Relaxed structures from a DFT study of an O vacancy near the interface of amorphous Al2O3 on bixbyite In2O3(001)

They can include metastable forms and reference structures, such as a clean host or a free molecule. Learned potentials proposed many of the starting structures, and made any amorphous part.

A reaction's end (Al44H2In48O137), relaxed in r2SCAN:
231
Lattice="10.1571 0 0 0 10.1571 0 0 0 26.5713" pbc="T T T"
O 6.515 4.028 0.088
O 1.97 4.513 0.241
O 3.883 9.465 0.336
In 2.676 7.752 0.918
In 0.092 4.958 1.046
In 0.211 9.817 1.026
In 7.888 2.69 1.094
In 7.599 7.744 1.103
In 5.298 0.565 1.237
In 2.721 2.784 1.215
In 5.34 5.407 1.213
O 9.326 1.229 2.066
O 1.204 6.423 2.118
O 6.312 9.083 2.107
O 4.218 4.014 2.225
O 4.004 6.764 2.286
O 9.07 8.644 2.43
O 1.712 9.152 2.372
O 8.755 4.128 2.458
O 6.793 6.314 2.484
O 3.681 1.33 2.563
O 6.52 1.739 2.608
O 1.391 3.617 2.658
In 7.839 0.111 3.291
In 2.662 5.231 3.298
In 9.996 2.655 3.639
In 0.469 7.743 3.615
In 5.514 7.71 3.601
In 4.945 2.669 3.762
In 2.631 0.137 3.94
In 7.802 5.235 4.025
O 3.948 8.668 4.667
O 1.376 1.684 4.816
O 6.461 3.687 4.846
O 9.1 6.813 4.791
O 6.788 9.162 4.812
O 8.753 1.254 4.86
O 3.666 4.117 4.909
O 1.717 6.327 4.864
O 9.242 4.035 5.218
O 6.312 6.446 5.236
O 1.233 9.09 5.179
O 4.202 1.345 5.356
In 5.142 9.785 6.053
In 0.158 0.468 6.208
In 2.656 2.72 6.216
In 7.859 2.755 6.194
In 5.214 4.9 6.245
In 0.148 5.587 6.213
In 2.627 7.74 6.2
In 7.761 7.796 6.196
O 1.244 4.046 7.214
O 4.099 6.447 7.201
O 9.195 9.099 7.208
H 4.802 1.418 7.466
O 8.688 6.35 7.539
O 3.585 9.171 7.512
O 1.693 1.287 7.581
O 9.064 1.716 7.636
O 6.745 3.992 7.619
O 6.379 8.965 7.599
O 3.987 3.688 7.707
O 1.312 6.805 7.655
H 5.025 0.967 8.021
In 7.832 0.161 8.475
In 2.649 5.267 8.459
In 4.848 7.825 8.743
In 0.485 2.716 8.778
In 9.947 7.77 8.786
In 5.434 2.965 9.048
In 2.628 0.164 9.107
In 7.766 5.268 9.098
O 6.707 1.376 9.806
O 6.412 6.885 9.817
O 9.096 3.672 9.874
O 1.309 8.761 9.909
O 3.954 1.776 10.012
O 1.69 4.143 10.01
O 3.626 6.412 9.979
O 8.723 9.229 9.994
O 9.175 6.45 10.345
O 4.065 9.187 10.297
O 1.219 1.371 10.369
O 6.413 4.18 10.437
In 5.152 0.542 11.348
In 7.807 2.719 11.298
In 0.123 4.9 11.324
In 5.223 5.698 11.333
In 2.663 7.841 11.315
In 7.718 7.811 11.311
In 2.621 2.691 11.407
In 0.12 10.007 11.352
O 4.12 4.066 12.165
O 6.264 9.161 12.242
O 9.162 1.387 12.399
O 1.22 6.449 12.354
O 6.404 1.827 12.6
O 6.789 6.413 12.642
O 8.743 4.138 12.663
O 4.007 6.92 12.716
O 9.084 8.784 12.683
O 1.679 9.207 12.688
O 1.331 3.672 12.795
O 3.608 1.32 12.881
In 2.717 5.292 13.395
In 7.653 0.146 13.453
In 0.394 7.748 13.83
In 4.92 2.767 13.855
In 9.972 2.744 13.958
In 5.501 7.768 13.974
In 7.862 5.331 14.172
In 2.557 0.076 14.314
O 3.813 4.271 14.818
O 8.911 6.995 14.902
O 6.972 8.976 14.91
O 4.147 9.049 15.037
O 1.058 1.426 15.104
O 6.708 3.581 15.088
O 8.676 1.14 15.216
O 5.803 1.246 15.188
O 6.089 6.155 15.273
O 2.123 6.306 15.253
O 9.326 4.181 15.367
O 1.104 8.918 15.467
Al 7.244 2.013 15.794
Al 8 8.093 15.971
Al 4.78 0.155 16.102
Al 10.134 0.188 16.114
O 3.349 1.186 16.284
Al 6.024 4.746 16.271
Al 3.056 4.944 16.291
O 1.6 3.887 16.43
Al 1.914 2.104 16.743
Al 0.056 4.792 16.743
Al 1.685 7.329 16.677
O 9.135 9.077 16.946
O 4.627 4.091 17.124
O 0.127 6.522 17.22
O 7.465 4.879 17.397
O 7.063 7.608 17.369
O 0.627 1.091 17.548
O 7.298 2.068 17.557
O 2.877 6.145 17.638
O 5.588 9.903 17.586
O 1.469 8.524 18.034
O 9.767 3.947 18.335
Al 8.004 3.474 18.419
Al 7.585 6.32 18.409
Al 9.872 8.131 18.372
O 2.449 2.782 18.479
Al 4.17 3.2 18.563
Al 5.859 8.304 18.58
Al 6.52 0.815 18.719
O 4.148 8.02 18.989
Al 0.758 0.702 19.282
O 5.016 1.815 19.379
Al 1.095 3.585 19.372
Al 3.411 6.25 19.39
O 6.192 6.588 19.393
Al 2.598 8.722 19.368
O 8.897 6.95 19.454
O 6.82 9.406 19.606
O 9.747 9.528 19.623
O 6.928 3.909 19.718
O 4.285 4.57 19.654
O 2.46 0.274 19.772
O 7.724 1.446 20.03
O 0.303 2.186 20.177
O 1.884 4.845 20.304
O 2.112 7.305 20.284
Al 5.944 5.309 20.596
Al 8.239 9.831 20.663
Al 3.94 1.014 20.771
Al 6.492 2.563 20.908
O 4.301 6.272 21.209
Al 8.572 6.78 21.257
Al 3.682 4.243 21.416
O 3.109 2.474 21.511
Al 9.273 2.266 21.568
Al 1.664 6.162 21.635
O 5.547 1.216 21.725
O 7.311 5.674 21.728
O 5.447 3.94 21.78
O 7.904 8.367 21.795
O 3.746 9.493 21.765
O 9.169 0.536 22.018
O 10.055 6.11 21.998
O 7.766 2.949 22.093
Al 3.998 7.721 22.193
O 0.162 3.385 22.509
O 2.526 4.675 22.73
Al 1.843 2.851 22.817
O 2.401 7.354 22.845
O 1.498 0.965 22.929
Al 6.939 4.23 23.072
Al 2.94 10.149 23.193
Al 6.951 8.285 23.336
Al 0.014 0.07 23.39
Al 9.954 4.948 23.397
Al 5.741 1.176 23.469
O 5.226 7.74 23.485
O 0.115 8.562 23.93
O 6.912 10.014 23.969
O 4.119 0.914 24.114
O 6.174 2.721 24.148
O 6.122 5.385 24.148
O 8.43 4.655 24.158
O 7.956 7.353 24.416
O 0.854 5.866 24.55
Al 1.759 7.7 24.523
O 1.687 3.13 24.595
O 2.501 9.346 24.647
O 9.509 1.048 24.773
Al 4.841 6.359 24.874
Al 2.348 4.862 25.119
O 4.133 4.582 25.329
Al 7.488 5.773 25.253
Al 7.939 0.348 25.36
O 3.142 6.801 25.413
Al 9.455 7.75 25.367
Al 0.49 2.242 25.563
Al 5.29 3.26 25.564
Al 3.242 0.465 25.74
O 6.029 6.732 26.267
O 0.884 8.055 26.296
O 8.618 9.134 26.276
O 4.243 1.999 26.427
O 1.614 1.163 26.516
O 6.956 1.169 26.502
O 9.606 3.218 26.536
O 8.798 6.326 26.521

A reaction's end (Al44H2In48O137), relaxed in r2SCAN:
231
Lattice="10.1571 0 0 0 10.1571 0 0 0 26.5713" pbc="T T T"
O 6.507 4.048 0.114
O 1.975 4.527 0.252
O 3.898 9.481 0.338
In 2.694 7.777 0.942
In 0.228 9.833 1.049
In 7.896 2.704 1.103
In 0.1 4.974 1.063
In 7.611 7.765 1.135
In 5.31 0.583 1.239
In 2.727 2.799 1.215
In 5.362 5.453 1.254
O 9.331 1.245 2.054
O 1.217 6.444 2.131
O 6.323 9.107 2.131
O 4.217 4.048 2.214
O 4.021 6.809 2.341
O 1.738 9.176 2.399
O 3.683 1.349 2.529
O 8.765 4.144 2.468
O 6.803 6.355 2.526
O 9.089 8.661 2.457
O 6.532 1.751 2.615
O 1.399 3.642 2.663
In 7.844 0.121 3.318
In 2.675 5.254 3.309
In 10.023 2.662 3.649
In 0.492 7.765 3.641
In 4.942 2.696 3.74
In 5.531 7.782 3.685
In 2.694 0.159 3.976
In 7.808 5.235 4.046
O 8.849 1.246 4.812
O 1.405 1.709 4.827
O 6.466 3.695 4.812
O 9.115 6.816 4.801
O 4.018 8.751 4.777
O 3.679 4.148 4.899
O 1.73 6.347 4.874
O 6.79 9.201 4.858
O 9.226 4.02 5.235
O 1.268 9.106 5.189
O 4.153 1.369 5.255
O 6.332 6.441 5.25
In 0.203 0.485 6.218
In 2.708 2.717 6.231
In 7.835 2.67 6.166
In 5.231 4.894 6.246
In 0.149 5.579 6.218
In 2.674 7.756 6.204
In 7.753 7.801 6.205
In 5.191 10.019 6.275
H 6.866 1.134 6.613
O 1.248 4.041 7.204
O 4.117 6.443 7.194
O 9.217 9.098 7.176
O 8.685 6.336 7.541
O 1.745 1.289 7.583
O 9.146 1.71 7.644
O 6.768 3.964 7.556
O 1.316 6.801 7.639
O 6.414 8.844 7.641
O 3.582 9.135 7.556
O 3.978 3.733 7.686
H 4.952 1.185 7.78
In 7.831 0.154 8.409
In 2.655 5.261 8.447
In 0.509 2.705 8.773
In 5.435 2.683 8.823
In 4.854 7.8 8.75
In 9.949 7.755 8.772
In 2.701 0.18 9.107
In 7.734 5.2 9.066
O 6.405 6.81 9.809
O 6.786 1.281 9.851
O 9.092 3.654 9.859
O 1.325 8.756 9.887
O 8.725 9.191 9.944
O 1.689 4.134 10.003
O 3.619 6.389 9.969
O 3.95 1.75 10.075
O 6.323 4.049 10.293
O 9.165 6.415 10.318
O 4.087 9.153 10.319
O 1.22 1.358 10.358
In 7.766 2.697 11.255
In 0.109 4.877 11.309
In 5.224 5.603 11.279
In 2.667 7.824 11.302
In 7.712 7.775 11.273
In 0.116 9.984 11.312
In 5.164 0.522 11.354
In 2.619 2.676 11.414
O 4.114 4.042 12.187
O 6.276 9.127 12.228
O 1.215 6.428 12.337
O 9.156 1.362 12.371
O 6.402 1.806 12.61
O 8.719 4.106 12.633
O 6.782 6.36 12.597
O 9.082 8.754 12.641
O 4.013 6.884 12.686
O 1.672 9.187 12.674
O 1.319 3.661 12.784
O 3.6 1.301 12.901
In 7.664 0.121 13.429
In 2.718 5.282 13.389
In 0.388 7.733 13.807
In 4.909 2.742 13.865
In 9.955 2.718 13.931
In 5.501 7.744 13.937
In 7.854 5.309 14.147
In 2.549 0.053 14.309
O 3.806 4.258 14.821
O 8.904 6.98 14.876
O 6.971 8.957 14.887
O 4.147 9.024 15.021
O 1.047 1.411 15.092
O 6.699 3.565 15.085
O 8.666 1.125 15.201
O 5.79 1.23 15.197
O 2.112 6.293 15.244
O 9.321 4.168 15.339
O 6.095 6.143 15.252
O 1.091 8.902 15.455
Al 7.234 1.995 15.788
Al 7.992 8.073 15.955
Al 4.77 0.129 16.097
Al 10.125 0.177 16.104
O 3.334 1.156 16.279
Al 6.018 4.739 16.26
Al 3.043 4.931 16.288
O 1.587 3.872 16.421
Al 1.906 2.091 16.731
Al 0.042 4.779 16.721
Al 1.666 7.314 16.666
O 9.125 9.066 16.933
O 4.623 4.09 17.125
O 0.106 6.511 17.203
O 7.457 4.871 17.39
O 7.057 7.596 17.36
O 0.62 1.08 17.54
O 7.294 2.056 17.553
O 2.849 6.129 17.635
O 5.578 9.89 17.586
O 1.461 8.508 18.028
O 9.757 3.938 18.319
Al 7.995 3.467 18.411
Al 7.59 6.314 18.402
Al 9.863 8.133 18.367
O 2.445 2.777 18.47
Al 4.166 3.196 18.562
Al 5.853 8.29 18.58
Al 6.512 0.806 18.717
O 4.141 7.995 18.982
Al 0.758 0.704 19.277
O 5.011 1.809 19.378
Al 1.09 3.591 19.354
Al 3.361 6.221 19.393
O 6.207 6.588 19.4
Al 2.599 8.717 19.356
O 8.899 6.949 19.452
O 6.818 9.4 19.605
O 9.742 9.533 19.616
O 6.929 3.907 19.719
O 4.283 4.563 19.659
O 2.459 0.27 19.768
O 7.72 1.443 20.033
O 0.305 2.193 20.173
O 1.874 4.878 20.259
O 2.109 7.324 20.301
Al 5.946 5.312 20.596
Al 8.237 9.832 20.662
Al 3.941 1.014 20.771
Al 6.498 2.565 20.913
O 4.296 6.263 21.217
Al 8.572 6.782 21.256
Al 3.7 4.245 21.425
O 3.111 2.48 21.512
Al 9.275 2.27 21.566
Al 1.665 6.168 21.639
O 5.548 1.223 21.732
O 7.314 5.676 21.735
O 5.456 3.944 21.79
O 7.906 8.37 21.801
O 3.749 9.498 21.77
O 9.175 0.539 22.018
O 10.056 6.118 22.005
O 7.769 2.952 22.1
Al 3.999 7.722 22.193
O 0.16 3.39 22.509
O 2.507 4.681 22.7
Al 1.841 2.858 22.813
O 1.503 0.974 22.937
O 2.408 7.356 22.862
Al 6.948 4.24 23.08
Al 2.946 0 23.199
Al 6.955 8.294 23.344
Al 0.016 0.08 23.396
Al 9.963 4.956 23.404
Al 5.747 1.19 23.476
O 5.229 7.744 23.489
O 0.121 8.575 23.949
O 6.916 10.024 23.979
O 4.124 0.925 24.117
O 6.181 2.735 24.16
O 8.44 4.67 24.169
O 6.134 5.396 24.167
O 7.96 7.371 24.435
Al 1.768 7.713 24.539
O 1.683 3.149 24.595
O 0.864 5.877 24.56
O 2.507 9.36 24.656
O 9.511 1.06 24.78
Al 4.844 6.37 24.885
Al 2.344 4.873 25.134
O 4.125 4.596 25.302
Al 7.499 5.789 25.267
Al 7.942 0.359 25.371
O 3.15 6.823 25.444
Al 9.459 7.773 25.388
Al 0.49 2.256 25.568
Al 5.293 3.287 25.569
Al 3.251 0.482 25.744
O 6.033 6.749 26.286
O 0.89 8.077 26.32
O 8.622 9.15 26.299
O 4.248 2.021 26.424
O 1.619 1.179 26.52
O 6.962 1.187 26.509
O 9.612 3.24 26.542
O 8.803 6.344 26.542

A reaction's end (Al44H2In48O137), relaxed in r2SCAN:
231
Lattice="10.1571 0 0 0 10.1571 0 0 0 26.5713" pbc="T T T"
O 6.588 4.021 0.084
O 1.968 4.53 0.183
O 3.873 9.41 0.324
In 2.643 7.706 0.894
In 0.097 4.942 0.998
In 0.195 9.784 1.037
In 7.887 2.67 1.121
In 5.287 5.372 1.135
In 7.584 7.712 1.106
In 5.272 0.528 1.248
In 2.729 2.798 1.166
O 9.313 1.202 2.089
O 1.182 6.398 2.112
O 6.303 9.063 2.115
O 4.222 3.987 2.221
O 3.981 6.735 2.252
O 9.049 8.623 2.436
O 1.698 9.114 2.366
O 8.767 4.121 2.452
O 6.751 6.276 2.457
O 3.668 1.315 2.559
O 6.506 1.716 2.615
O 1.402 3.596 2.622
In 7.822 0.099 3.312
In 2.656 5.209 3.285
In 10.008 2.648 3.616
In 0.46 7.721 3.609
In 5.487 7.681 3.577
In 4.938 2.657 3.755
In 2.608 0.12 3.917
In 7.797 5.239 3.993
O 3.924 8.643 4.645
O 1.366 1.672 4.807
O 9.086 6.817 4.791
O 6.757 9.167 4.828
O 8.725 1.284 4.879
O 6.477 3.66 4.865
O 3.667 4.1 4.903
O 1.718 6.316 4.856
O 9.292 4.068 5.172
O 6.307 6.437 5.216
O 1.217 9.082 5.175
O 4.2 1.328 5.365
In 5.091 9.731 6.065
In 0.136 0.461 6.199
In 2.651 2.7 6.218
In 7.945 2.854 6.2
In 5.215 4.901 6.235
In 0.158 5.601 6.216
In 2.615 7.731 6.196
In 7.751 7.792 6.195
H 5.516 1.748 6.711
H 6.063 1.539 7.201
O 1.243 4.039 7.216
O 4.107 6.45 7.202
O 9.188 9.098 7.219
O 8.693 6.353 7.54
O 3.581 9.177 7.514
O 1.653 1.279 7.575
O 9.006 1.715 7.638
O 6.77 4.013 7.616
O 6.376 8.974 7.605
O 4.002 3.669 7.686
O 1.322 6.801 7.659
In 7.843 0.123 8.508
In 2.661 5.257 8.461
In 0.477 2.711 8.779
In 4.853 7.825 8.757
In 9.96 7.763 8.796
In 5.436 2.943 9.028
In 2.635 0.171 9.098
In 7.769 5.275 9.105
O 6.711 1.369 9.779
O 6.425 6.888 9.826
O 9.103 3.678 9.877
O 1.319 8.765 9.91
O 3.96 1.762 9.976
O 1.698 4.14 10.011
O 3.636 6.403 9.983
O 8.741 9.215 10.02
O 4.067 9.18 10.301
O 1.224 1.377 10.367
O 6.407 4.17 10.424
O 9.184 6.446 10.354
In 5.159 0.537 11.33
In 7.818 2.731 11.296
In 0.14 4.905 11.332
In 5.235 5.699 11.336
In 2.669 7.841 11.316
In 7.734 7.803 11.333
In 2.63 2.694 11.398
In 0.135 10.01 11.362
O 4.125 4.072 12.173
O 6.274 9.165 12.238
O 9.175 1.399 12.4
O 1.231 6.456 12.364
O 6.409 1.832 12.573
O 8.759 4.146 12.679
O 6.798 6.409 12.656
O 4.017 6.927 12.723
O 9.097 8.788 12.702
O 1.69 9.214 12.691
O 1.354 3.681 12.81
O 3.615 1.339 12.876
In 7.663 0.162 13.441
In 2.729 5.303 13.411
In 4.936 2.798 13.827
In 0.413 7.754 13.845
In 9.983 2.764 13.968
In 5.498 7.787 13.977
In 7.886 5.346 14.193
In 2.548 0.11 14.306
O 3.892 4.344 14.84
O 8.933 7.005 14.935
O 6.973 8.998 14.895
O 4.146 9.099 15.042
O 1.071 1.463 15.131
O 6.727 3.609 15.073
O 8.684 1.158 15.213
O 5.812 1.295 15.16
O 6.112 6.191 15.293
O 2.114 6.332 15.258
O 9.359 4.196 15.405
O 1.113 8.954 15.466
Al 7.26 2.043 15.788
Al 7.995 8.116 15.955
Al 4.773 0.232 16.075
Al 10.139 0.215 16.123
Al 6 4.751 16.248
O 3.355 1.247 16.328
Al 3.099 4.997 16.308
O 1.647 3.94 16.467
Al 1.729 7.378 16.68
Al 1.909 2.148 16.783
Al 0.09 4.82 16.781
O 9.126 9.095 16.936
O 4.635 4.105 17.167
O 0.194 6.547 17.27
O 7.461 4.899 17.377
O 7.039 7.655 17.355
O 7.327 2.117 17.549
O 5.649 10.007 17.52
O 0.606 1.129 17.567
O 3.049 6.272 17.598
O 1.443 8.593 18.007
Al 9.847 8.136 18.347
Al 8.018 3.522 18.421
O 9.79 3.996 18.392
Al 7.454 6.33 18.387
O 2.415 2.825 18.541
Al 5.865 8.451 18.472
Al 4.141 3.231 18.605
Al 6.534 0.883 18.708
O 4.188 8.24 18.953
O 5.933 6.504 19.227
Al 0.727 0.717 19.298
Al 3.808 6.428 19.302
Al 2.58 8.769 19.317
O 5.002 1.832 19.384
O 8.766 6.974 19.423
Al 1.088 3.596 19.49
O 6.825 9.437 19.57
O 9.731 9.519 19.636
O 6.9 3.931 19.7
O 4.198 4.589 19.715
O 2.424 0.293 19.791
O 7.703 1.465 20.022
O 2.193 7.255 20.113
O 0.268 2.183 20.218
O 1.815 4.723 20.643
Al 5.897 5.288 20.601
Al 8.213 9.871 20.661
Al 3.937 1.013 20.775
Al 6.496 2.573 20.91
O 4.383 6.356 21.197
Al 8.499 6.83 21.232
Al 1.552 6.317 21.448
O 3.096 2.433 21.532
Al 3.624 4.224 21.498
O 5.557 1.21 21.727
Al 9.316 2.29 21.651
O 7.254 5.722 21.679
O 5.44 3.929 21.777
O 7.85 8.408 21.788
O 3.734 9.486 21.763
O 9.995 6.169 21.94
O 9.141 0.552 22.037
O 7.787 2.994 22.074
Al 4 7.729 22.216
O 0.223 3.395 22.586
O 2.353 7.308 22.74
O 1.471 0.934 22.937
Al 1.907 2.805 22.926
Al 6.905 4.225 23.07
O 2.817 4.47 23.079
Al 2.92 10.14 23.183
Al 6.926 8.3 23.346
Al 10.146 0.045 23.396
Al 9.938 4.98 23.361
Al 5.713 1.17 23.473
O 5.207 7.761 23.518
O 0.101 8.533 23.908
O 6.886 10.017 23.985
O 4.089 0.902 24.113
O 6.161 2.716 24.144
O 8.41 4.678 24.115
O 6.093 5.385 24.132
O 7.942 7.353 24.399
O 0.871 5.836 24.482
Al 1.738 7.631 24.47
O 2.507 9.279 24.608
O 1.716 2.997 24.694
O 9.485 1.011 24.783
Al 4.853 6.374 24.885
Al 2.43 4.786 25.022
Al 7.477 5.766 25.243
O 3.14 6.752 25.316
Al 7.913 0.334 25.377
Al 9.439 7.743 25.361
Al 0.472 2.172 25.602
Al 5.342 3.212 25.617
O 4.226 4.59 25.572
Al 3.219 0.409 25.736
O 6.05 6.746 26.256
O 0.877 8.015 26.268
O 8.604 9.117 26.283
O 4.245 1.949 26.43
O 1.592 1.078 26.544
O 6.929 1.168 26.507
O 9.597 3.173 26.549
O 8.797 6.312 26.497

A reaction's end (Al44H2In48O137), relaxed in r2SCAN:
231
Lattice="10.1571 0 0 0 10.1571 0 0 0 26.5713" pbc="T T T"
O 6.574 4.029 0.12
O 1.971 4.532 0.189
O 3.889 9.422 0.325
In 2.667 7.728 0.921
In 0.109 4.95 1.021
In 7.899 2.676 1.133
In 7.602 7.723 1.138
In 0.222 9.795 1.063
In 5.287 0.541 1.248
In 2.731 2.807 1.17
In 5.322 5.41 1.191
O 9.324 1.213 2.066
O 1.203 6.416 2.123
O 6.318 9.078 2.13
O 4.216 4.016 2.212
O 4.005 6.775 2.311
O 1.733 9.134 2.401
O 3.669 1.33 2.519
O 8.782 4.13 2.471
O 6.771 6.311 2.508
O 9.079 8.627 2.458
O 6.523 1.718 2.622
O 1.403 3.617 2.633
In 7.839 0.096 3.324
In 2.668 5.229 3.297
In 10.029 2.652 3.642
In 0.49 7.738 3.639
In 4.934 2.674 3.734
In 5.517 7.747 3.666
In 2.686 0.141 3.964
In 7.802 5.217 4.031
O 8.847 1.234 4.813
O 1.404 1.699 4.825
O 6.46 3.677 4.81
O 9.108 6.799 4.8
O 4.014 8.728 4.765
O 3.674 4.133 4.895
O 1.729 6.327 4.87
O 6.779 9.181 4.856
O 9.225 4.009 5.235
O 6.329 6.426 5.243
O 1.263 9.093 5.188
O 4.146 1.35 5.253
In 0.202 0.477 6.215
In 2.707 2.707 6.228
In 7.835 2.661 6.161
In 5.229 4.882 6.239
In 0.145 5.567 6.216
In 2.672 7.745 6.197
In 7.749 7.788 6.199
In 5.189 10.001 6.263
H 6.864 1.125 6.621
O 1.25 4.036 7.209
O 4.119 6.435 7.194
O 9.213 9.092 7.174
O 8.686 6.334 7.543
O 1.744 1.285 7.583
O 9.148 1.707 7.647
O 6.771 3.96 7.558
O 1.316 6.795 7.638
O 6.413 8.836 7.639
O 3.58 9.127 7.551
O 3.977 3.727 7.685
H 4.949 1.176 7.785
In 7.828 0.151 8.402
In 2.659 5.26 8.446
In 4.855 7.797 8.746
In 0.509 2.705 8.773
In 5.441 2.684 8.819
In 9.952 7.758 8.768
In 2.71 0.185 9.101
In 7.735 5.202 9.066
O 6.409 6.817 9.815
O 6.793 1.286 9.851
O 9.101 3.665 9.866
O 1.329 8.762 9.885
O 8.728 9.197 9.944
O 1.692 4.14 10.01
O 3.623 6.393 9.974
O 3.955 1.762 10.081
O 6.325 4.056 10.298
O 9.171 6.422 10.321
O 4.093 9.161 10.316
O 1.228 1.367 10.359
In 5.175 0.532 11.345
In 7.778 2.709 11.253
In 0.12 4.892 11.314
In 5.234 5.619 11.284
In 2.673 7.836 11.3
In 7.72 7.783 11.275
In 0.121 9.993 11.306
In 2.621 2.69 11.416
O 4.115 4.063 12.198
O 6.283 9.142 12.226
O 1.225 6.444 12.346
O 9.172 1.379 12.373
O 6.411 1.822 12.599
O 6.792 6.373 12.609
O 9.09 8.765 12.644
O 8.736 4.121 12.65
O 4.021 6.906 12.693
O 1.68 9.207 12.671
O 1.339 3.681 12.805
O 3.604 1.332 12.911
In 7.676 0.144 13.418
In 2.729 5.304 13.408
In 4.926 2.782 13.842
In 0.403 7.755 13.812
In 9.964 2.745 13.944
In 5.502 7.77 13.939
In 7.878 5.333 14.165
In 2.539 0.091 14.304
O 3.894 4.346 14.845
O 8.929 6.998 14.9
O 6.974 8.986 14.872
O 4.148 9.077 15.026
O 1.057 1.454 15.119
O 6.721 3.598 15.067
O 8.673 1.149 15.197
O 5.794 1.286 15.177
O 6.125 6.186 15.27
O 2.11 6.323 15.252
O 9.354 4.19 15.377
O 1.098 8.943 15.448
Al 7.248 2.029 15.783
Al 7.989 8.099 15.938
Al 4.763 0.207 16.075
Al 10.13 0.208 16.112
Al 5.995 4.748 16.235
O 3.335 1.215 16.324
Al 3.089 4.987 16.308
O 1.637 3.928 16.454
Al 1.711 7.365 16.671
Al 1.9 2.137 16.774
Al 0.078 4.809 16.761
O 9.118 9.086 16.922
O 4.635 4.103 17.166
O 0.173 6.538 17.25
O 7.04 7.644 17.347
O 7.456 4.892 17.369
O 7.324 2.105 17.546
O 5.642 9.989 17.522
O 0.598 1.121 17.559
O 3.026 6.257 17.602
O 1.434 8.58 17.998
Al 9.836 8.136 18.341
Al 8.01 3.513 18.416
O 9.782 3.988 18.377
Al 7.462 6.322 18.383
O 2.411 2.824 18.532
Al 5.865 8.432 18.478
Al 4.138 3.23 18.604
Al 6.526 0.874 18.707
O 4.179 8.225 18.945
O 5.949 6.512 19.234
Al 0.721 0.719 19.295
Al 3.781 6.422 19.307
Al 2.573 8.766 19.308
O 4.995 1.827 19.381
O 8.771 6.971 19.423
Al 1.083 3.599 19.479
O 6.822 9.43 19.572
O 9.724 9.522 19.628
O 6.9 3.933 19.7
O 4.198 4.591 19.713
O 2.418 0.29 19.786
O 7.696 1.463 20.023
O 2.186 7.259 20.121
O 0.264 2.188 20.214
O 1.811 4.729 20.628
Al 5.899 5.296 20.603
Al 8.211 9.873 20.663
Al 3.937 1.013 20.777
Al 6.498 2.578 20.914
O 4.378 6.361 21.195
Al 8.504 6.832 21.235
O 3.095 2.435 21.531
Al 3.625 4.224 21.495
Al 1.56 6.315 21.462
O 5.558 1.22 21.733
Al 9.317 2.295 21.653
O 7.259 5.724 21.684
O 5.44 3.938 21.781
O 7.854 8.41 21.795
O 3.737 9.492 21.767
O 9.146 0.555 22.039
O 10.001 6.177 21.951
O 7.788 2.998 22.079
Al 4.005 7.734 22.223
O 0.221 3.402 22.587
O 2.361 7.315 22.754
O 1.473 0.941 22.94
Al 1.903 2.811 22.924
Al 6.911 4.236 23.079
O 2.799 4.483 23.064
Al 2.926 10.149 23.188
Al 10.149 0.054 23.403
Al 9.947 4.989 23.371
Al 6.93 8.309 23.357
Al 5.721 1.185 23.481
O 5.212 7.765 23.525
O 0.109 8.544 23.929
O 6.893 10.027 23.993
O 4.096 0.913 24.114
O 8.419 4.692 24.125
O 6.108 5.401 24.147
O 6.166 2.734 24.155
O 7.949 7.373 24.419
O 0.881 5.846 24.496
Al 1.75 7.645 24.488
O 2.513 9.295 24.617
O 1.715 3.007 24.694
O 9.489 1.021 24.791
Al 4.853 6.369 24.907
Al 2.427 4.788 25.027
Al 7.489 5.786 25.253
O 3.148 6.778 25.349
Al 7.92 0.34 25.39
Al 9.447 7.764 25.385
O 4.219 4.601 25.543
Al 0.473 2.184 25.61
Al 5.342 3.233 25.628
Al 3.229 0.425 25.741
O 6.057 6.75 26.28
O 0.887 8.038 26.296
O 8.61 9.13 26.308
O 4.249 1.964 26.426
O 6.933 1.183 26.51
O 8.806 6.327 26.517
O 1.599 1.092 26.551
O 9.599 3.196 26.552
